Relaxed point defects in CaTi2O5 (P21)

Each is one defect in a periodic cell, named by the atoms that it adds and removes. Nearby atoms may have rearranged, and its site needn't be the most stable one. Unless it was free, the lattice is the bulk crystal's, which may come from another functional.

F in place of one O atom (Ca32FO159Ti64, charge +1), loosely relaxed in r2SCAN:
256
Lattice="-10.8544 0 -0.0244 -5.4272 10.7613 -0.0122 -0.0335 0 -24.6205" pbc="T T T"
O -10.676 3.898 -24.335
O -5.249 3.899 -24.32
O -7.965 4.331 -24.323
O -2.538 4.33 -24.315
O -10.677 9.278 -24.337
O -5.249 9.283 -24.318
O -13.394 9.711 -24.337
O -7.965 9.712 -24.326
Ca -6.607 0.036 -22.73
Ca -1.176 0.038 -22.717
O -9.648 0.484 -22.719
O -4.232 0.486 -22.719
O -6.902 2.374 -22.712
O -1.483 2.368 -22.713
Ca -9.307 2.819 -22.739
Ca -3.885 2.819 -22.722
Ca -12.036 5.42 -22.742
Ca -6.599 5.421 -22.73
O -9.652 5.862 -22.728
O -4.218 5.86 -22.714
O -12.342 7.754 -22.733
O -6.904 7.757 -22.72
Ca -14.743 8.2 -22.745
Ca -9.311 8.195 -22.742
O -10.673 3.882 -21.094
O -5.242 3.882 -21.057
O -7.946 4.361 -21.081
O -2.533 4.351 -21.07
O -10.67 9.262 -21.102
O -5.239 9.275 -21.059
O -13.387 9.74 -21.092
O -7.96 9.731 -21.093
Ti -12.227 2.755 -20.855
Ti -9.497 0.128 -20.841
Ti -4.091 0.107 -20.832
Ti -6.796 2.754 -20.832
Ti -9.512 5.485 -20.842
Ti -4.076 5.503 -20.827
Ti -12.23 8.145 -20.849
Ti -6.807 8.146 -20.839
O -8.445 1.698 -20.577
O -3.007 1.667 -20.578
O -8.428 7.05 -20.571
O -13.862 7.062 -20.59
O -11.143 1.192 -20.486
O -5.722 1.183 -20.478
O -11.141 6.576 -20.493
O -5.709 6.578 -20.491
Ca -4.231 2.813 -18.951
Ca -4.3 8.194 -18.955
Ca -1.617 0.09 -18.858
Ca -9.734 2.773 -18.913
O -12.243 3.103 -18.92
O -6.81 3.083 -18.873
O -9.433 5.12 -18.919
O -3.993 5.152 -18.885
Ca -12.414 5.464 -18.866
Ca -7.046 5.488 -18.917
Ca -9.725 8.159 -18.938
O -12.223 8.502 -18.914
O -6.797 8.49 -18.898
O -9.43 10.514 -18.914
O -14.826 10.563 -18.889
Ca -6.992 0.113 -18.807
F -8.319 1.606 -17.357
O -2.9 1.583 -17.368
O -8.331 6.945 -17.402
O -13.748 6.984 -17.399
Ti -4.21 0.026 -16.986
Ti -1.522 2.74 -16.99
Ti -6.69 2.943 -16.975
O -10.776 3.99 -17.049
O -5.266 3.994 -16.994
Ti -9.652 5.369 -17
Ti -4.109 5.54 -16.992
Ti -6.977 8.092 -17.017
Ti -12.313 8.176 -17.01
O -5.34 9.321 -17.009
O -10.771 9.383 -17.041
Ti -15.133 10.694 -16.997
O -11.015 1.339 -16.865
O -5.638 1.319 -16.834
O -11.037 6.72 -16.842
O -5.612 6.697 -16.836
O -13.449 9.719 -16.657
O -8.033 4.291 -16.641
O -2.592 4.325 -16.631
O -8.039 9.679 -16.646
O -9.496 0.217 -15.027
O -4.065 0.217 -15.014
O -6.855 2.766 -15.003
O -1.448 2.755 -15.009
O -9.496 5.591 -15.026
O -4.058 5.613 -15.02
O -12.3 8.148 -15.032
O -6.88 8.13 -15.023
Ti -10.859 1.522 -14.661
Ti -8.137 4.212 -14.673
Ti -2.707 4.22 -14.673
Ti -10.859 6.894 -14.669
Ti -13.56 9.605 -14.685
Ti -8.129 9.604 -14.681
Ti -5.439 1.502 -14.622
Ti -5.451 6.903 -14.644
O -6.76 0.108 -14.269
O -1.33 0.106 -14.268
O -9.556 2.898 -14.319
O -4.132 2.902 -14.3
O -12.189 5.491 -14.29
O -6.759 5.483 -14.274
O -14.988 8.285 -14.329
O -9.561 8.282 -14.319
O -10.885 1.519 -12.745
O -5.453 1.514 -12.715
O -8.176 4.207 -12.687
O -2.742 4.212 -12.68
O -10.882 6.898 -12.745
O -5.462 6.9 -12.729
O -13.601 9.591 -12.7
O -8.172 9.59 -12.693
Ti -14.947 8.249 -12.354
Ti -6.829 0.171 -12.298
Ti -1.404 0.171 -12.299
Ti -9.522 2.867 -12.333
Ti -4.084 2.876 -12.327
Ti -12.254 5.559 -12.325
Ti -6.831 5.551 -12.309
Ti -9.52 8.248 -12.343
O -8.168 1.521 -11.967
O -2.737 1.523 -11.957
O -13.596 6.903 -11.983
O -8.168 6.901 -11.97
O -10.883 4.212 -11.926
O -5.454 4.212 -11.914
O -10.883 9.589 -11.925
O -5.455 9.592 -11.915
O -9.564 2.817 -10.379
O -4.133 2.819 -10.365
O -12.2 5.602 -10.354
O -14.989 8.199 -10.393
O -9.561 8.198 -10.38
O -6.773 0.216 -10.338
O -1.346 0.219 -10.331
O -6.773 5.598 -10.341
Ti -8.186 1.553 -9.977
Ti -2.759 1.553 -9.967
Ti -10.888 4.232 -9.996
Ti -5.456 4.228 -9.984
Ti -13.615 6.934 -9.992
Ti -8.186 6.932 -9.98
Ti -10.88 9.604 -9.994
Ti -5.458 9.609 -9.986
O -9.458 0.089 -9.641
O -4.03 0.09 -9.63
O -12.252 2.913 -9.646
O -6.825 2.911 -9.634
O -9.458 5.47 -9.642
O -4.031 5.471 -9.63
O -12.253 8.292 -9.647
O -6.825 8.293 -9.636
O -8.264 1.609 -8.017
O -2.835 1.609 -8.005
O -13.692 6.991 -8.03
O -8.264 6.991 -8.018
O -10.732 4.061 -7.837
O -5.305 4.061 -7.825
O -10.732 9.441 -7.84
O -5.305 9.441 -7.826
Ti -9.367 0.054 -7.658
Ti -12.096 2.702 -7.672
Ti -6.668 2.702 -7.66
Ti -9.366 5.437 -7.658
Ti -12.096 8.082 -7.672
Ti -6.668 8.083 -7.661
Ti -3.939 0.056 -7.644
O -10.944 1.347 -7.598
O -5.518 1.346 -7.585
Ti -3.94 5.436 -7.645
O -10.946 6.727 -7.599
O -5.519 6.727 -7.587
O -8.013 4.268 -7.275
O -2.585 4.268 -7.263
O -13.44 9.649 -7.286
O -8.013 9.648 -7.275
Ca -9.321 2.769 -5.841
Ca -3.89 2.768 -5.825
Ca -12.021 5.47 -5.756
Ca -14.746 8.149 -5.849
Ca -9.318 8.15 -5.837
Ca -6.594 0.089 -5.744
Ca -1.168 0.09 -5.732
O -9.504 0.417 -5.744
O -4.077 0.415 -5.733
O -6.918 2.453 -5.733
O -1.486 2.454 -5.721
Ca -6.594 5.47 -5.744
O -9.503 5.798 -5.745
O -4.078 5.797 -5.733
O -12.341 7.834 -5.745
O -6.913 7.834 -5.733
O -10.589 3.885 -4.176
O -5.163 3.884 -4.162
O -10.59 9.265 -4.175
O -5.162 9.265 -4.161
O -7.858 4.391 -4.052
O -13.286 9.771 -4.065
O -7.858 9.77 -4.053
O -2.431 4.39 -4.041
Ti -9.511 0.052 -3.845
Ti -4.084 0.051 -3.828
Ti -12.248 2.786 -3.84
Ti -6.823 2.785 -3.831
Ti -9.511 5.432 -3.842
Ti -4.084 5.431 -3.83
Ti -12.248 8.166 -3.841
Ti -6.822 8.166 -3.829
O -11.058 1.208 -3.571
O -5.631 1.209 -3.56
O -11.058 6.589 -3.57
O -5.631 6.589 -3.557
O -13.777 7.049 -3.563
O -8.35 1.669 -3.546
O -2.922 1.669 -3.539
O -8.349 7.051 -3.548
Ca -12.426 5.506 -1.951
Ca -6.998 0.125 -1.941
Ca -1.575 0.129 -1.927
Ca -9.72 2.718 -1.944
Ca -4.294 2.716 -1.936
O -12.09 3.175 -1.927
O -6.664 3.177 -1.912
O -9.411 5.059 -1.923
O -3.986 5.056 -1.911
Ca -7 5.507 -1.939
Ca -9.722 8.098 -1.944
Ca -4.291 8.099 -1.936
O -12.092 8.556 -1.926
O -6.661 8.559 -1.913
O -14.837 10.44 -1.933
O -9.413 10.439 -1.925
O -11.078 1.203 -0.316
O -5.653 1.205 -0.308
O -8.362 1.645 -0.31
O -2.936 1.644 -0.308
O -11.079 6.585 -0.315
O -5.649 6.587 -0.306
O -13.789 7.022 -0.332
O -8.36 7.025 -0.316
Ti -9.501 0.08 -0.039
Ti -4.074 0.082 -0.02
Ti -12.208 2.776 -0.038
Ti -6.778 2.778 -0.027
Ti -9.502 5.459 -0.032
Ti -4.073 5.463 -0.023
Ti -12.207 8.157 -0.037
Ti -6.78 8.158 -0.029

One O vacancy (Ca32O159Ti64, charge +2), loosely relaxed in r2SCAN:
255
Lattice="-10.8544 0 -0.0244 -5.4272 10.7613 -0.0122 -0.0335 0 -24.6205" pbc="T T T"
O -10.683 3.911 -24.35
O -5.239 3.893 -24.348
O -7.965 4.328 -24.329
O -2.54 4.336 -24.307
O -10.667 9.283 -24.338
O -5.233 9.275 -24.341
O -13.384 9.724 -24.333
O -7.961 9.714 -24.338
Ca -9.323 2.794 -22.795
Ca -12.038 5.435 -22.754
Ca -6.599 0.047 -22.733
Ca -1.202 0.036 -22.748
O -9.7 0.419 -22.706
O -4.229 0.5 -22.732
O -6.802 2.442 -22.699
O -1.474 2.36 -22.717
Ca -3.922 2.845 -22.689
Ca -6.656 5.449 -22.747
O -9.645 5.847 -22.729
O -4.301 5.81 -22.687
O -12.319 7.792 -22.733
O -6.82 7.814 -22.685
Ca -14.771 8.185 -22.728
Ca -9.288 8.191 -22.741
O -10.676 3.892 -21.093
O -2.568 4.326 -21.133
O -10.657 9.27 -21.076
O -7.956 9.76 -21.111
O -7.928 4.384 -21.019
O -13.392 9.771 -21.03
Ti -4.05 0.119 -20.856
Ti -9.462 0.172 -20.865
Ti -12.202 2.762 -20.872
Ti -9.494 5.485 -20.862
Ti -12.171 8.14 -20.858
O -8.509 1.785 -20.795
Ti -6.794 2.702 -20.847
O -5.29 3.902 -20.765
Ti -4.034 5.517 -20.801
Ti -6.768 8.133 -20.789
O -5.22 9.315 -20.81
O -13.86 7.095 -20.711
O -3.005 1.681 -20.605
O -8.427 7.048 -20.643
O -11.125 1.224 -20.452
O -5.745 1.172 -20.536
O -11.137 6.584 -20.504
O -5.68 6.626 -20.397
Ca -9.664 2.743 -18.979
Ca -7.008 5.376 -18.996
Ca -14.845 8.256 -19.003
Ca -1.589 0.045 -18.94
Ca -3.98 2.908 -18.909
O -12.324 3.118 -18.927
O -9.451 5.155 -18.907
O -3.765 5.258 -18.887
Ca -9.569 8.17 -18.919
O -12.321 8.455 -18.914
O -7.112 8.48 -18.902
O -9.446 10.569 -18.924
Ca -6.77 0.076 -18.81
Ca -12.25 5.478 -18.791
O -9.142 0.207 -18.744
O -7.214 2.694 -18.727
O -5.484 4.232 -17.373
O -2.77 1.471 -17.346
O -8.203 6.778 -17.333
O -13.646 6.952 -17.281
O -5.438 9.425 -17.334
O -10.945 4.152 -17.085
O -10.849 9.516 -17.117
Ti -4.109 0.107 -16.984
Ti -1.437 2.773 -16.977
Ti -6.651 2.985 -16.982
Ti -9.605 5.378 -16.99
Ti -4.024 5.613 -17.004
Ti -6.958 8.071 -17.032
Ti -12.207 8.256 -16.978
Ti -15.153 10.694 -17.008
O -5.553 1.425 -16.814
O -10.832 1.49 -16.849
O -10.916 6.829 -16.813
O -5.495 6.831 -16.754
O -13.51 9.697 -16.653
O -8.219 4.063 -16.618
O -2.773 4.159 -16.632
O -8.143 9.566 -16.64
O -9.527 0.184 -15.039
O -4.073 0.198 -15.015
O -6.807 2.794 -15.018
O -1.419 2.756 -15.009
O -9.498 5.556 -15.007
O -4.085 5.551 -15.024
O -12.268 8.175 -15.017
O -6.843 8.167 -15.036
Ti -2.746 4.181 -14.657
Ti -10.869 6.862 -14.653
Ti -5.459 6.88 -14.665
Ti -13.584 9.574 -14.665
Ti -8.148 9.565 -14.666
Ti -10.868 1.505 -14.615
Ti -5.455 1.476 -14.606
Ti -8.162 4.183 -14.632
O -6.793 0.12 -14.277
O -1.353 0.105 -14.275
O -9.543 2.859 -14.288
O -4.126 2.864 -14.29
O -12.217 5.486 -14.308
O -6.787 5.49 -14.294
O -9.552 8.249 -14.309
O -14.979 8.252 -14.332
O -10.893 1.501 -12.716
O -5.466 1.496 -12.701
O -8.173 4.187 -12.672
O -2.751 4.189 -12.679
O -10.893 6.874 -12.736
O -5.469 6.884 -12.726
O -13.616 9.578 -12.701
O -8.184 9.572 -12.69
Ti -6.839 0.15 -12.289
Ti -1.416 0.15 -12.293
Ti -9.527 2.851 -12.305
Ti -4.1 2.853 -12.312
Ti -12.266 5.537 -12.324
Ti -6.827 5.55 -12.305
Ti -14.966 8.219 -12.343
Ti -9.537 8.226 -12.332
O -8.176 1.504 -11.957
O -2.747 1.505 -11.955
O -13.602 6.886 -11.982
O -8.177 6.886 -11.969
O -10.887 4.198 -11.927
O -5.457 4.201 -11.92
O -10.896 9.57 -11.93
O -5.465 9.574 -11.921
O -9.566 2.812 -10.364
O -4.137 2.812 -10.361
O -12.209 5.589 -10.359
O -14.993 8.19 -10.392
O -9.565 8.191 -10.375
O -6.779 0.203 -10.337
O -1.352 0.206 -10.333
O -6.777 5.59 -10.347
Ti -8.183 1.544 -9.97
Ti -2.757 1.545 -9.966
Ti -10.893 4.229 -9.991
Ti -5.457 4.226 -9.982
Ti -13.611 6.928 -9.99
Ti -8.186 6.925 -9.979
Ti -10.881 9.598 -9.986
Ti -5.46 9.602 -9.986
O -12.257 2.903 -9.651
O -12.257 8.28 -9.651
O -9.464 0.082 -9.645
O -4.037 0.086 -9.636
O -6.829 2.901 -9.639
O -9.466 5.467 -9.645
O -4.038 5.466 -9.635
O -6.828 8.282 -9.642
O -8.254 1.591 -8.016
O -2.825 1.59 -8.007
O -13.683 6.973 -8.031
O -8.255 6.974 -8.02
O -10.755 9.455 -7.86
O -10.753 4.076 -7.848
O -5.327 4.076 -7.845
O -5.327 9.455 -7.841
Ti -9.378 0.048 -7.664
Ti -12.104 2.702 -7.674
Ti -6.676 2.704 -7.666
Ti -9.374 5.434 -7.662
Ti -12.106 8.08 -7.673
Ti -6.677 8.082 -7.665
Ti -3.947 0.052 -7.649
O -10.93 1.364 -7.591
O -5.505 1.366 -7.577
Ti -3.948 5.431 -7.648
O -10.933 6.743 -7.592
O -5.506 6.743 -7.581
O -8.028 4.255 -7.282
O -2.602 4.253 -7.269
O -13.458 9.634 -7.291
O -8.029 9.634 -7.284
Ca -9.344 2.761 -5.853
Ca -6.609 0.086 -5.752
Ca -3.898 2.758 -5.817
Ca -12.038 5.466 -5.759
Ca -14.76 8.137 -5.845
Ca -9.331 8.143 -5.835
Ca -1.187 0.088 -5.736
O -9.502 0.41 -5.745
O -4.076 0.403 -5.738
O -6.933 2.452 -5.737
O -1.49 2.457 -5.724
Ca -6.609 5.471 -5.749
O -9.5 5.792 -5.747
O -4.078 5.785 -5.736
O -12.35 7.833 -5.748
O -6.922 7.836 -5.736
O -10.592 3.883 -4.175
O -5.168 3.88 -4.158
O -10.598 9.261 -4.174
O -5.166 9.264 -4.158
O -7.859 4.393 -4.051
O -13.288 9.771 -4.065
O -7.861 9.771 -4.052
O -2.436 4.389 -4.037
Ti -9.521 0.048 -3.858
Ti -9.522 5.428 -3.852
Ti -4.096 0.045 -3.835
Ti -12.258 2.784 -3.842
Ti -6.839 2.781 -3.848
Ti -4.095 5.427 -3.835
Ti -12.26 8.162 -3.846
Ti -6.834 8.164 -3.836
O -11.059 1.207 -3.57
O -5.635 1.21 -3.569
O -11.062 6.587 -3.573
O -5.634 6.589 -3.565
O -13.782 7.047 -3.566
O -8.353 1.666 -3.541
O -2.925 1.666 -3.546
O -8.353 7.051 -3.547
Ca -7 0.12 -1.953
Ca -12.438 5.508 -1.951
Ca -1.588 0.126 -1.933
Ca -9.73 2.707 -1.937
Ca -4.3 2.717 -1.948
O -12.094 3.178 -1.93
O -6.673 3.176 -1.915
O -9.408 5.063 -1.924
O -3.987 5.068 -1.909
Ca -7.009 5.51 -1.949
Ca -9.729 8.087 -1.937
Ca -4.297 8.083 -1.933
O -12.101 8.551 -1.924
O -6.661 8.555 -1.913
O -14.829 10.439 -1.931
O -9.42 10.435 -1.931
O -11.071 1.207 -0.32
O -5.656 1.203 -0.32
O -2.934 1.649 -0.318
O -8.36 1.654 -0.259
O -11.077 6.591 -0.318
O -5.657 6.582 -0.304
O -13.798 7.031 -0.285
O -8.349 7.032 -0.279
Ti -9.521 0.05 -0.059
Ti -6.789 2.783 -0.06
Ti -4.1 0.068 -0.032
Ti -12.249 2.769 -0.048
Ti -9.531 5.439 -0.046
Ti -4.1 5.446 -0.019
Ti -12.232 8.163 -0.04
Ti -6.796 8.156 -0.043

One Ca vacancy (Ca31O160Ti64, charge -2), loosely relaxed in r2SCAN:
255
Lattice="-10.8544 0 -0.0244 -5.4272 10.7613 -0.0122 -0.0335 0 -24.6205" pbc="T T T"
Ti -9.526 0.084 -24.612
Ti -4.091 0.083 -24.607
Ti -12.245 2.768 -24.633
Ti -6.806 2.761 -24.62
Ti -9.525 5.464 -24.637
Ti -4.1 5.462 -24.612
Ti -12.233 8.145 -24.619
Ti -6.803 8.143 -24.623
O -10.663 3.895 -24.352
O -7.943 4.334 -24.353
O -13.366 9.726 -24.352
O -5.228 3.89 -24.33
O -2.523 4.346 -24.33
O -10.653 9.27 -24.348
O -5.226 9.263 -24.344
O -7.937 9.712 -24.339
O -9.655 0.476 -22.755
O -9.619 5.866 -22.764
O -12.333 7.747 -22.758
Ca -6.577 0.023 -22.685
Ca -1.163 0.041 -22.67
O -4.191 0.468 -22.737
O -6.904 2.373 -22.745
O -1.509 2.372 -22.738
Ca -9.305 2.812 -22.726
Ca -3.907 2.809 -22.667
Ca -12.01 5.415 -22.707
Ca -6.604 5.383 -22.69
O -4.237 5.872 -22.728
O -6.901 7.723 -22.74
Ca -14.733 8.201 -22.72
Ca -9.302 8.205 -22.71
O -13.441 9.679 -21.161
O -10.68 3.881 -21.131
O -5.276 3.914 -21.064
O -2.551 4.347 -21.107
O -7.979 4.356 -21.098
O -10.682 9.273 -21.116
O -5.261 9.265 -21.1
O -7.974 9.713 -21.124
Ti -9.444 0.099 -20.791
Ti -4.092 0.108 -20.77
Ti -12.213 2.746 -20.828
Ti -6.813 2.689 -20.782
Ti -9.498 5.484 -20.835
Ti -4.081 5.479 -20.804
Ti -6.798 8.148 -20.822
Ti -12.223 8.159 -20.794
O -8.494 1.724 -20.682
O -11.18 1.184 -20.576
O -5.67 1.238 -20.578
O -3.015 1.685 -20.571
O -11.165 6.529 -20.611
O -13.877 7.07 -20.597
O -8.449 7.068 -20.594
O -5.721 6.577 -20.45
Ca -9.692 2.772 -18.936
Ca -4.326 2.77 -18.91
O -12.182 3.11 -18.924
O -6.869 3.099 -18.907
O -3.944 5.123 -18.91
O -9.453 5.161 -18.918
Ca -12.429 5.524 -18.864
Ca -9.704 8.178 -18.922
Ca -4.314 8.182 -18.907
O -12.106 8.269 -18.915
O -6.792 8.504 -18.908
O -9.342 10.501 -18.916
O -15.035 10.617 -18.938
Ca -1.516 0.097 -18.799
Ca -7.022 5.452 -18.81
O -2.889 1.61 -17.39
O -13.751 6.986 -17.389
O -8.314 6.978 -17.382
O -8.429 1.651 -17.273
O -5.361 4.017 -17.081
Ti -9.604 0 -17.013
Ti -6.99 2.668 -17.024
Ti -1.525 2.748 -16.987
O -10.746 3.978 -17.031
Ti -9.65 5.372 -16.979
Ti -4.224 5.377 -16.986
Ti -6.945 8.14 -16.995
Ti -12.377 8.162 -17.041
O -10.723 9.33 -17.016
O -5.335 9.384 -17.013
Ti -9.683 10.746 -17.02
O -11.067 1.32 -16.758
O -5.602 6.732 -16.822
O -5.567 1.379 -16.707
O -11.043 6.701 -16.75
O -8.014 4.322 -16.644
O -2.598 4.324 -16.626
O -13.493 9.66 -16.631
O -8.024 9.715 -16.639
O -9.486 0.215 -14.999
O -4.061 0.205 -15.004
O -6.879 2.77 -15.009
O -1.456 2.779 -14.992
O -9.482 5.589 -15.01
O -4.077 5.592 -15.014
O -6.872 8.146 -15.015
O -12.289 8.165 -15.013
Ti -10.85 1.51 -14.712
Ti -5.43 1.538 -14.694
Ti -8.115 4.226 -14.691
Ti -2.689 4.231 -14.664
Ti -10.865 6.913 -14.708
Ti -5.432 6.911 -14.671
Ti -13.547 9.608 -14.681
Ti -8.138 9.627 -14.684
O -6.751 0.124 -14.266
O -1.327 0.117 -14.259
O -9.559 2.906 -14.315
O -4.13 2.91 -14.301
O -12.185 5.507 -14.283
O -6.751 5.5 -14.272
O -14.978 8.284 -14.321
O -9.548 8.28 -14.313
O -10.879 1.526 -12.739
O -5.447 1.531 -12.711
O -8.163 4.213 -12.688
O -2.738 4.221 -12.677
O -10.878 6.908 -12.736
O -5.453 6.908 -12.73
O -13.59 9.598 -12.69
O -8.166 9.6 -12.689
Ti -9.521 2.866 -12.358
Ti -9.517 8.248 -12.354
Ti -14.94 8.256 -12.359
Ti -6.804 0.2 -12.319
Ti -1.385 0.192 -12.309
Ti -4.092 2.868 -12.337
Ti -12.239 5.574 -12.33
Ti -6.825 5.562 -12.319
O -8.162 1.528 -11.964
O -2.732 1.531 -11.954
O -13.591 6.909 -11.977
O -8.161 6.908 -11.968
O -10.876 4.219 -11.927
O -5.447 4.222 -11.912
O -10.874 9.6 -11.925
O -5.449 9.599 -11.912
O -9.562 2.819 -10.377
O -4.132 2.822 -10.364
O -12.192 5.608 -10.351
O -14.988 8.2 -10.388
O -9.56 8.2 -10.378
O -6.764 0.228 -10.336
O -1.338 0.228 -10.325
O -6.766 5.608 -10.34
Ti -8.188 1.559 -9.981
Ti -2.759 1.559 -9.97
Ti -10.881 4.232 -10.004
Ti -5.456 4.236 -9.99
Ti -13.612 6.939 -9.992
Ti -8.187 6.942 -9.981
Ti -10.883 9.616 -10.005
Ti -5.456 9.618 -9.988
O -9.451 0.09 -9.641
O -4.023 0.09 -9.63
O -12.252 2.922 -9.647
O -6.824 2.923 -9.634
O -9.45 5.47 -9.643
O -4.023 5.471 -9.629
O -12.251 8.302 -9.647
O -6.825 8.303 -9.635
O -8.268 1.624 -8.017
O -2.841 1.623 -8.007
O -13.694 7.003 -8.03
O -8.267 7.003 -8.019
O -10.716 4.054 -7.83
O -5.289 4.055 -7.815
O -10.714 9.434 -7.827
O -5.288 9.435 -7.819
Ti -12.086 2.702 -7.669
Ti -6.659 2.701 -7.657
Ti -9.358 5.441 -7.653
Ti -12.085 8.083 -7.667
Ti -6.659 8.083 -7.657
Ti -9.357 0.062 -7.648
Ti -3.931 0.06 -7.639
O -10.954 1.333 -7.625
O -5.525 1.332 -7.612
Ti -3.931 5.442 -7.639
O -10.952 6.713 -7.624
O -5.525 6.714 -7.612
O -7.999 4.277 -7.273
O -2.572 4.279 -7.261
O -13.424 9.659 -7.286
O -7.997 9.659 -7.272
O -9.51 0.425 -5.754
Ca -9.294 2.772 -5.824
Ca -3.871 2.771 -5.816
Ca -12.001 5.478 -5.754
O -9.509 5.806 -5.755
O -12.33 7.831 -5.754
Ca -14.718 8.156 -5.836
Ca -9.295 8.155 -5.827
Ca -6.572 0.094 -5.741
Ca -1.144 0.097 -5.729
O -4.083 0.424 -5.741
O -6.904 2.447 -5.741
O -1.48 2.45 -5.73
Ca -6.573 5.475 -5.743
O -4.084 5.808 -5.742
O -6.905 7.828 -5.742
O -10.589 3.887 -4.195
O -5.16 3.886 -4.18
O -10.587 9.265 -4.19
O -5.161 9.267 -4.18
O -7.856 4.392 -4.078
O -2.431 4.395 -4.065
O -13.284 9.775 -4.089
O -7.855 9.774 -4.078
Ti -9.51 0.052 -3.821
Ti -4.083 0.052 -3.811
Ti -12.246 2.792 -3.829
Ti -6.818 2.79 -3.815
Ti -9.511 5.434 -3.829
Ti -4.084 5.434 -3.815
Ti -12.244 8.174 -3.823
Ti -6.817 8.172 -3.817
O -11.065 1.206 -3.574
O -5.637 1.201 -3.56
O -8.357 1.681 -3.559
O -11.064 6.583 -3.574
O -5.637 6.584 -3.563
O -13.783 7.059 -3.571
O -8.356 7.06 -3.56
O -2.93 1.679 -3.55
O -14.833 10.436 -1.955
Ca -7.005 0.12 -1.916
Ca -1.57 0.121 -1.91
Ca -9.728 2.714 -1.927
Ca -4.293 2.717 -1.918
O -12.09 3.187 -1.947
O -6.65 3.179 -1.933
O -9.402 5.048 -1.946
O -3.979 5.054 -1.927
Ca -12.434 5.509 -1.935
Ca -7.003 5.501 -1.927
Ca -9.723 8.101 -1.928
Ca -4.291 8.101 -1.913
O -12.086 8.561 -1.946
O -6.654 8.56 -1.934
O -9.397 10.432 -1.941
O -8.345 7.022 -0.352
O -11.065 1.212 -0.343
O -5.635 1.201 -0.325
O -8.349 1.643 -0.342
O -2.922 1.64 -0.339
O -11.061 6.588 -0.349
O -5.636 6.584 -0.337
O -13.778 7.025 -0.346
